Relaxed surfaces of SbB3O6 (C2)

Miller indices refer to the conventional cell with roughly a = 7.1 Å, b = 5.1 Å, c = 6.5 Å, beta = 104.5°. A slab's termination, or an adsorbate's site, needn't be the most stable one. Unless it was free, the lattice is the bulk crystal's, which may come from another functional.

A (001) slab (24 B, 48 O and 8 Sb atoms), relaxed in r2SCAN with the first 26 atoms held:
80
Lattice="5.2136 0 0 0 7.011 0 0 0 39.1543" pbc="T T F"
O 3.09 1.463 16.195
O 0.483 4.969 16.195
B 3.927 2.6 16.468
B 1.321 6.106 16.468
O 0.483 0.231 16.741
O 3.09 3.737 16.741
O 4.818 2.266 17.63
O 2.212 5.772 17.63
B 0.466 1.163 17.697
B 3.073 4.668 17.697
O 1.186 1.157 18.855
O 3.793 4.662 18.855
Sb 5.174 3.467 19.577
Sb 2.567 6.972 19.577
O 3.793 2.271 20.299
O 1.186 5.777 20.299
O 2.212 1.162 21.524
B 3.073 2.266 21.457
O 4.818 4.668 21.524
B 0.466 5.771 21.457
O 3.09 3.197 22.413
O 0.483 6.702 22.413
B 1.321 0.828 22.686
B 3.927 4.334 22.686
O 0.483 1.965 22.959
O 3.09 5.47 22.959
O 1.165 1.894 7.807
O 4.131 5.963 7.922
Sb 0.681 6.859 8.064
B 0.564 2.288 8.95
B 3.32 5.748 9.015
O 2.494 4.66 9.056
O 4.928 1.161 9.332
O 0.618 3.342 9.77
O 3.202 6.66 10.029
B 1.549 4.39 10.101
B 3.954 0.796 10.394
O 0.712 5.638 10.373
O 3.079 1.89 10.65
O 2.287 4.013 11.401
B 3.146 2.914 11.506
B 0.556 6.391 11.496
O 4.836 0.427 11.558
O 3.961 2.967 12.611
O 1.212 6.27 12.674
Sb 0.027 1.684 13.412
Sb 2.67 5.171 13.385
O 3.774 0.553 14.07
O 1.324 3.947 14.156
B 3.066 0.531 15.237
O 4.834 2.927 15.307
B 0.522 4.007 15.262
O 2.217 6.431 15.307
O 2.227 0.501 23.848
O 4.824 4.008 23.847
B 0.459 2.897 23.917
B 3.129 6.432 23.893
O 3.931 6.492 24.999
O 1.167 2.875 25.084
Sb 2.634 1.744 25.743
Sb 0.063 5.269 25.769
O 1.354 0.461 26.544
O 3.818 4.169 26.48
B 0.539 0.515 27.648
O 2.23 3.002 27.597
B 3.163 4.048 27.659
O 4.894 6.426 27.753
O 0.472 1.538 28.504
B 1.348 2.632 28.76
O 3.319 4.802 28.782
O 0.595 3.779 29.125
B 4.155 6.049 29.054
O 3.225 0.087 29.384
O 2.321 2.267 29.823
B 0.713 4.691 30.14
O 5.101 5.779 30.098
B 3.17 1.14 30.204
Sb 3.288 3.58 31.09
O 1.524 4.476 31.232
O 3.771 1.534 31.347
